Relaxed point defects in Na2ZnGeO4 (Pc)

Each is one defect in a periodic cell, named by the atoms that it adds and removes. Nearby atoms may have rearranged, and its site needn't be the most stable one. Unless it was free, the lattice is the bulk crystal's, which may come from another functional.

One O vacancy (Ge8Na16O31Zn8, charge +2), loosely relaxed in r2SCAN:
63
Lattice="-5.3063 5.5751 7.1426 5.3063 5.5751 -7.1426 -5.3252 5.5751 -7.1453" pbc="T T T"
Na -2.601 10.2 -10.721
O -0.259 10.299 -10.503
O -0.497 7.746 -9.155
Na -2.741 7.374 -8.985
Ge 0.096 9.401 -8.971
Na 2.642 7.288 -8.861
Na -2.678 12.986 -8.904
O -3.52 9.511 -8.753
O -0.658 10.166 -7.575
Na -0.326 6.388 -7.417
Na -5.1 6.575 -7.152
Zn -2.566 10.158 -7.216
O 1.925 6.397 -6.813
O -2.751 6.453 -6.798
O -3.118 11.986 -6.803
O 1.95 9.077 -5.56
O -2.759 9.094 -5.527
Ge -2.29 7.4 -5.377
Ge 1.561 7.385 -5.418
Na -0.218 9.855 -5.37
Na -5.391 14.792 -5.373
Na -5.004 9.927 -5.338
Ge -2.625 12.863 -5.331
O -0.44 7.281 -5.186
O -6.162 12.647 -5.192
O -3.029 6.742 -3.896
O -3.369 12.23 -3.851
O 1.896 6.72 -3.835
Na -2.646 4.469 -3.611
Na -2.632 10.146 -3.49
Zn -5.297 12.21 -3.516
Zn -4.841 6.467 -3.307
Zn -0.02 6.531 -3.264
O -0.458 4.671 -3.175
O -5.719 10.294 -3.206
O -0.439 10.316 -3.176
O -5.671 7.636 -2.117
O -0.366 2.055 -1.878
O -0.406 7.742 -1.849
Ge -5.223 9.341 -1.799
Ge 0.039 3.775 -1.714
Na -2.591 7.39 -1.651
Ge 0.042 9.464 -1.706
O -3.453 3.879 -1.625
O -3.473 9.462 -1.566
O -8.824 9.577 -1.561
O -5.991 9.764 -0.263
O -0.693 4.368 -0.206
O -0.71 10.135 -0.233
Zn -2.653 4.518 0.031
Na -0.025 6.554 -0.029
Na -5.331 6.722 -0.037
Zn -7.906 10.02 0.072
Zn -2.665 10.11 0.086
O -3.094 6.413 0.326
O -8.404 8.996 1.631
O -2.982 9.02 1.668
Ge -2.599 7.281 1.801
Na -5.282 9.288 1.878
O -6.168 7.138 1.99
O -3.355 6.654 3.269
Na -2.672 4.508 3.538
Zn -5.275 6.62 3.642

One Ge vacancy (Ge7Na16O32Zn8, charge -4), loosely relaxed in r2SCAN:
63
Lattice="-5.3063 5.5751 7.1426 5.3063 5.5751 -7.1426 -5.3252 5.5751 -7.1453" pbc="T T T"
Na -2.627 10.13 -10.72
O -0.438 10.228 -10.463
O -0.512 7.724 -9.065
Na -2.885 7.395 -8.977
Ge 0.065 9.421 -8.975
Na 2.605 7.346 -8.919
O -3.532 9.584 -8.758
Na -2.723 12.927 -8.773
O -0.624 10.204 -7.565
O -3.342 6.405 -7.099
Zn -2.608 10.138 -7.085
O 2.567 6.452 -6.921
Na -1.041 6.905 -6.923
O -3.142 12.092 -6.788
O -2.391 9.269 -5.501
O 0.451 7.084 -5.373
Na -3.824 7.714 -5.422
Ge 2.41 7.317 -5.32
Na -0.191 9.297 -5.336
Ge -2.599 12.946 -5.338
Na -5.253 15.036 -5.333
O -6.345 7.298 -5.114
O -6.158 12.905 -5.113
O -3.341 12.338 -3.845
Na -2.732 4.818 -3.614
O 2.233 6.661 -3.615
Na -7.791 9.996 -3.639
Na -2.888 10.055 -3.584
Zn 0.238 6.605 -3.55
Zn -5.465 6.731 -3.485
O -3.589 6.777 -3.493
Zn -5.289 12.239 -3.482
O -0.427 4.74 -3.29
O -0.539 10.312 -3.14
O -5.648 10.377 -3.149
O -0.392 2.129 -2.031
O -0.371 7.607 -1.973
Ge 0.029 3.85 -1.819
O -5.898 7.81 -1.79
Ge 0.046 9.333 -1.78
O -3.467 3.865 -1.656
Na -2.631 7.41 -1.722
O -8.824 9.425 -1.693
Ge -5.311 9.472 -1.665
O -3.54 9.481 -1.474
O -0.741 4.485 -0.383
O -0.692 9.832 -0.247
O -6.08 10.185 -0.24
Na -0.325 0.99 -0.001
Zn -2.639 4.464 0.035
Na -5.238 6.653 -0.015
Zn -8.082 10.218 -0.023
Na -0.063 6.53 0.073
Zn -2.64 10.137 0.098
O -2.984 6.449 0.327
O -3.137 3.54 1.619
O -8.32 9.093 1.629
O -3.143 9.025 1.664
Ge -2.596 7.334 1.811
Na -5.407 9.534 1.777
O -6.129 7.274 1.96
O -3.343 6.607 3.246
Zn -5.299 6.555 3.572

One interstitial Ge atom (Ge9Na16O32Zn8, charge +4), loosely relaxed in r2SCAN:
65
Lattice="-5.3063 5.5751 7.1426 5.3063 5.5751 -7.1426 -5.3252 5.5751 -7.1453" pbc="T T T"
Na -2.632 10.072 -10.758
O -0.333 10.287 -10.341
Ge 0.18 9.414 -8.93
Na -2.667 12.872 -8.914
Na 2.756 7.228 -8.85
O -0.811 7.849 -8.829
O -3.317 9.527 -8.557
Ge -2.045 8.642 -7.621
O -0.733 9.928 -7.423
Na -5.159 6.44 -7.198
Na 0.085 6.436 -7.1
O -2.732 6.985 -7.069
O 2.263 6.336 -6.85
Zn -3.787 10.582 -6.772
O -3.316 12.364 -6.718
O -2.726 9.169 -5.821
Ge 2.809 7.197 -5.42
O -6.055 7.024 -5.257
Ge -2.464 7.398 -5.29
Na 0.131 9.389 -5.32
Na -5.354 15.045 -5.293
O -0.731 7.241 -5.159
Ge -2.662 13.04 -5.19
Na -5.753 9.224 -5.146
O -6.176 12.928 -5.07
O 2.101 6.692 -3.877
O -3.355 6.8 -3.944
O -3.404 12.302 -3.758
Zn -5.284 12.023 -3.7
Na -2.539 10.204 -3.605
Na -2.519 4.703 -3.452
Zn -5.317 6.615 -3.534
Zn 0.197 6.614 -3.537
O -0.324 10.292 -3.276
O -0.199 4.698 -3.163
O -5.956 10.321 -3.142
O -0.408 7.694 -2.066
Na -7.628 11.663 -1.999
O -0.292 2.071 -1.887
O -5.682 7.651 -1.943
Na -2.738 7.449 -1.799
Ge -5.277 9.373 -1.768
Ge 0.058 9.384 -1.804
Ge 0.165 3.743 -1.75
O -3.528 9.588 -1.694
O -3.395 3.808 -1.554
O -8.798 9.585 -1.587
O -0.676 9.913 -0.292
O -6.045 9.977 -0.282
O -0.345 4.499 -0.187
Zn -2.491 4.549 0.042
Na -0.358 6.946 -0.026
Zn -2.619 10.025 -0.003
Na -5.325 6.586 0.066
Zn -7.901 9.685 0.057
O -2.907 6.42 0.276
O -2.828 3.372 1.518
O -3.125 9.003 1.582
Ge -2.612 7.326 1.806
O -8.339 9.21 1.818
Na -5.334 9.373 1.842
O -6.223 7.243 2.026
O -3.348 6.576 3.216
Na -2.901 4.352 3.443
Zn -5.249 6.621 3.592

One interstitial Ge atom (Ge9Na16O32Zn8, charge +2), loosely relaxed in r2SCAN:
65
Lattice="-5.3063 5.5751 7.1426 5.3063 5.5751 -7.1426 -5.3252 5.5751 -7.1453" pbc="T T T"
O -0.401 10.254 -10.513
O -0.337 7.697 -9.019
Ge 0.056 9.452 -9.016
Na -2.623 7.405 -8.851
Na -2.663 12.933 -8.895
Na 2.472 7.367 -8.796
O -3.506 9.5 -8.713
O -0.725 10.138 -7.586
Na -0.119 6.226 -7.266
Na -5.272 6.539 -7.11
Zn -2.607 10.106 -7.091
Na -5.286 12.394 -7.102
O -3.02 6.383 -6.863
O -2.994 12.031 -6.785
O 2.116 6.441 -6.726
Na 0.339 8.559 -6.393
O -3.017 9.003 -5.548
Ge -2.562 7.288 -5.389
O -0.803 7.061 -5.275
Ge 2.759 7.345 -5.323
Na -5.313 9.395 -5.336
Ge -2.59 12.86 -5.283
Na -5.287 14.908 -5.333
O -6.118 7.229 -5.231
O -6.274 12.791 -5.06
O -3.288 6.682 -3.898
O 2.004 6.801 -3.82
O -3.327 12.257 -3.807
Zn -5.219 6.569 -3.654
Zn 0.056 6.679 -3.58
Na -2.712 10.071 -3.562
Na -2.622 4.586 -3.529
Na 2.624 4.653 -3.545
Na -7.82 9.997 -3.498
Zn -5.27 12.197 -3.487
O -0.377 4.775 -3.183
O -5.652 10.309 -3.195
O -0.443 10.587 -3.078
O -5.705 7.632 -2.116
O -0.475 7.773 -2.037
Na -2.709 7.302 -1.771
Ge -5.214 9.299 -1.8
Ge 0.026 9.434 -1.726
O -0.589 2.35 -1.614
O -3.5 3.979 -1.559
Ge 0.054 4.028 -1.635
O -8.848 9.501 -1.588
O -3.468 9.466 -1.536
O -6.031 9.713 -0.28
O -0.638 4.755 -0.192
O -0.718 9.999 -0.228
Na -5.465 6.729 -0.146
Zn -2.568 4.626 0.025
Zn -7.939 10.049 0.044
Zn -2.666 10.122 0.108
O -3.213 6.47 0.357
O -2.941 3.511 1.613
O -8.23 9.012 1.693
O -3.154 9.05 1.72
Ge -2.682 7.354 1.792
Na -5.411 9.441 1.872
O -6.083 7.031 2.137
Ge -5.001 5.272 2.267
O -3.637 6.485 3.135
Zn -5.415 7.047 4.013

Na in place of one Ge atom (Ge7Na17O32Zn8, charge -3), loosely relaxed in r2SCAN:
64
Lattice="-5.3063 5.5751 7.1426 5.3063 5.5751 -7.1426 -5.3252 5.5751 -7.1453" pbc="T T T"
O -0.464 10.21 -10.45
O -0.361 7.67 -9.151
Ge 0.069 9.394 -8.973
Na 2.605 7.351 -8.881
Na -2.645 7.46 -8.944
Na -2.665 12.838 -8.924
O -3.512 9.572 -8.759
O -0.675 10.084 -7.529
O -3.139 6.353 -7.207
Na -0.173 6.529 -7.231
Na -5.3 6.561 -7.12
Zn -2.635 10.14 -7.082
Na -5.241 12.082 -7.111
O -2.985 12.152 -6.856
O 2.217 6.437 -6.844
Na -2.529 7.348 -5.379
Na -0.225 9.359 -5.358
O -3.05 9.461 -5.446
Na -5.237 14.983 -5.354
O -0.331 7.191 -5.255
Ge 2.577 7.32 -5.325
Na -5.234 9.245 -5.289
Ge -2.54 12.941 -5.339
O -6.265 7.2 -5.192
O -6.146 12.825 -5.194
O 2.046 6.645 -3.782
O -3.303 12.341 -3.846
Na 2.643 4.556 -3.596
Na -2.653 4.663 -3.568
Zn -5.238 6.606 -3.614
O -3.406 6.653 -3.551
Zn -5.241 12.163 -3.581
Zn 0.016 6.638 -3.549
Na -2.64 10.147 -3.509
O -0.42 4.699 -3.19
O -5.737 10.298 -3.227
O -0.37 10.282 -3.168
O -5.8 7.674 -1.982
O -0.426 2.103 -1.929
O -0.413 7.61 -1.874
Ge -5.267 9.343 -1.787
Ge 0.051 3.812 -1.738
Na -2.665 7.359 -1.696
Ge 0.08 9.315 -1.735
O -3.472 3.884 -1.598
O -8.796 9.304 -1.614
O -3.503 9.497 -1.574
O -5.973 9.917 -0.279
O -0.697 9.964 -0.27
O -0.699 4.415 -0.245
Na -5.362 6.628 -0.033
Zn -2.64 10.133 0.047
Zn -7.95 10.163 -0.018
Zn -2.651 4.504 0.054
O -3.089 6.416 0.366
O -3.093 9.038 1.62
O -3.098 3.491 1.653
O -8.27 9.084 1.651
Ge -2.594 7.34 1.799
Na -5.403 9.506 1.841
O -6.078 7.229 2.018
O -3.296 6.709 3.298
Na -2.687 4.537 3.612
Zn -5.239 6.598 3.659

Ge in place of one Na atom (Ge9Na15O32Zn8, charge +3), loosely relaxed in r2SCAN:
64
Lattice="-5.3063 5.5751 7.1426 5.3063 5.5751 -7.1426 -5.3252 5.5751 -7.1453" pbc="T T T"
O -0.477 10.28 -10.346
O -0.368 7.684 -9.086
Na 2.566 7.401 -8.96
Na -2.729 12.924 -8.971
Na -2.603 7.332 -8.912
Ge 0.072 9.395 -8.891
O -3.435 9.429 -8.629
O -0.617 9.999 -7.374
Na 0.005 6.568 -7.198
Ge -5.282 6.497 -7.134
Zn -2.531 10.148 -7.054
Na -5.248 12.167 -7.126
O 2.254 6.433 -6.944
O -3.506 6.415 -6.761
O -2.966 12.047 -6.822
O -6.05 7.022 -5.579
Ge 2.691 7.291 -5.473
O -3.089 9.022 -5.524
Ge -2.696 7.332 -5.286
Na 0.008 9.267 -5.335
Na -5.365 9.444 -5.295
Ge -2.603 12.961 -5.338
O -0.955 7.017 -5.213
O -6.152 12.751 -5.186
Na -5.419 14.902 -5.241
O 1.998 6.646 -3.984
O -3.331 12.32 -3.869
O -3.386 6.659 -3.829
Na -2.61 4.53 -3.595
Na -7.889 10.236 -3.643
Na -2.742 10.177 -3.583
Na 2.609 4.501 -3.511
Zn 0.028 6.546 -3.538
Zn -5.264 12.216 -3.542
Zn -5.259 6.525 -3.432
O -0.454 10.32 -3.295
O -5.665 10.312 -3.248
O -0.329 4.597 -3.123
O -5.8 7.704 -2.034
O -0.346 7.754 -1.948
Ge 0.132 9.46 -1.881
Ge -5.253 9.385 -1.802
Na -2.666 7.296 -1.722
O -8.763 9.602 -1.679
Ge 0.146 3.819 -1.6
O -3.466 3.968 -1.614
O -3.479 9.422 -1.604
O -0.229 1.92 -1.48
O -0.541 10.401 -0.37
O -5.99 10.026 -0.309
O -0.683 4.465 -0.21
Zn -2.649 4.593 0.024
Na -5.411 6.633 0.013
Zn -7.892 9.967 -0.002
Zn -2.732 10.101 0.005
O -3.135 6.454 0.372
O -2.914 3.443 1.62
O -8.456 9.076 1.585
O -2.916 9.1 1.61
Ge -2.58 7.354 1.796
Na -5.248 9.448 1.823
O -6.145 7.396 2.057
O -3.336 6.808 3.317
Zn -5.228 6.572 3.497

Ge in place of one Na atom (Ge9Na15O32Zn8, charge +1), loosely relaxed in r2SCAN:
64
Lattice="-5.3063 5.5751 7.1426 5.3063 5.5751 -7.1426 -5.3252 5.5751 -7.1453" pbc="T T T"
O -0.486 10.327 -10.384
O -0.361 7.708 -9.09
Na -2.647 7.386 -8.892
Na 2.57 7.45 -8.932
Ge 0.039 9.438 -8.932
Ge -2.696 12.833 -8.897
O -3.515 9.471 -8.731
O -0.7 10.056 -7.445
Na 0.003 6.606 -7.144
Zn -2.636 10.139 -7.143
O 2.292 6.43 -6.889
O -3.137 6.423 -6.817
O -3.018 12.104 -6.814
O -3.057 9.093 -5.539
Ge -2.667 7.365 -5.368
Ge 2.713 7.385 -5.445
Na -0.063 9.361 -5.366
Na -5.347 9.433 -5.33
Ge -2.587 12.945 -5.28
Na -5.386 14.96 -5.313
O -0.905 7.211 -5.187
O -6.165 7.291 -5.197
O -6.136 12.802 -5.175
O 1.935 6.8 -3.954
O -3.422 6.785 -3.864
O -3.339 12.231 -3.852
Na 2.576 4.621 -3.568
Na -2.652 4.661 -3.599
Zn -5.348 6.618 -3.579
Zn 0 6.586 -3.591
Na -2.609 10.112 -3.535
Zn -5.29 12.206 -3.536
O -0.386 4.698 -3.259
O -0.214 10.247 -3.228
O -5.808 10.32 -3.221
O -0.448 2.104 -1.962
O -0.433 7.61 -1.975
O -6.019 7.739 -1.96
Ge 0.048 3.804 -1.778
Na -2.686 7.286 -1.759
Ge 0.09 9.284 -1.777
Ge -5.338 9.435 -1.767
O -3.505 4.04 -1.646
O -3.573 9.387 -1.598
O -8.71 9.142 -1.542
O -0.688 4.454 -0.304
O -6.02 10.046 -0.259
O -0.633 9.972 -0.327
Na -0.072 1.005 -0.037
Zn -2.624 4.596 -0.003
Na -5.32 6.596 0.021
Na -0.021 6.567 0.004
Zn -2.615 10.088 -0.018
Zn -7.94 10.121 0.1
O -3.069 6.482 0.345
O -3.092 3.504 1.541
O -3.006 9.089 1.612
O -8.39 9.067 1.672
Ge -2.575 7.369 1.807
Na -5.298 9.371 1.817
O -6.132 7.236 2.004
O -3.305 6.751 3.301
Na -2.76 4.569 3.527
Zn -5.238 6.633 3.625

Ge in place of one Zn atom (Ge9Na16O32Zn7, charge +2), loosely relaxed in r2SCAN:
64
Lattice="-5.3063 5.5751 7.1426 5.3063 5.5751 -7.1426 -5.3252 5.5751 -7.1453" pbc="T T T"
O -0.402 10.489 -10.361
O -0.445 7.766 -9.138
Na -2.732 7.336 -8.896
Na 2.655 7.399 -8.895
Ge 0.061 9.432 -8.864
Na -2.8 12.915 -8.853
O -3.475 9.492 -8.699
O -0.698 10.071 -7.419
Na -0.032 6.529 -7.155
Zn -2.652 10.138 -7.076
Na -5.322 12.148 -7.143
O -3.104 6.402 -6.784
O 2.329 6.431 -6.799
O -3.072 12.023 -6.771
O -3.102 9.043 -5.483
Ge -2.633 7.35 -5.38
Na -5.371 9.484 -5.36
Na -5.348 14.881 -5.379
Ge 2.701 7.319 -5.323
Na -0.005 9.371 -5.319
Ge -2.608 12.925 -5.308
O -6.159 12.778 -5.176
O -0.899 7.173 -5.114
O -6.081 7.169 -5.036
O -3.509 6.692 -3.862
O 2.025 6.679 -3.838
O -3.351 12.311 -3.818
Na -2.567 4.536 -3.584
Na 2.57 4.499 -3.569
Ge -5.27 6.617 -3.555
Na -2.623 10.193 -3.572
Zn -5.282 12.209 -3.554
Zn 0.066 6.582 -3.51
O -5.727 10.285 -3.252
O -0.372 10.272 -3.255
O -0.342 4.693 -3.243
O -5.668 7.6 -2.122
O -0.331 7.661 -1.95
O -0.381 2.094 -1.941
Ge 0.089 3.797 -1.763
Ge -5.222 9.402 -1.819
Ge 0.091 9.387 -1.787
Na -2.571 7.334 -1.707
O -3.495 4.002 -1.626
O -3.474 9.429 -1.623
O -8.776 9.508 -1.605
O -0.678 4.441 -0.302
O -5.995 9.888 -0.321
O -0.663 10 -0.305
Na -0.037 0.984 -0.035
Zn -2.597 4.57 0.026
Na -5.34 6.627 0.037
Zn -7.948 10.069 0.04
Zn -2.589 10.073 0.009
O -3.084 6.439 0.333
O -2.954 3.458 1.625
O -8.376 9.064 1.647
O -3.026 9.054 1.601
Ge -2.599 7.335 1.796
Na -5.309 9.339 1.818
O -6.154 7.235 2.004
O -3.33 6.739 3.288
Na -2.682 4.611 3.569
Zn -5.265 6.608 3.611
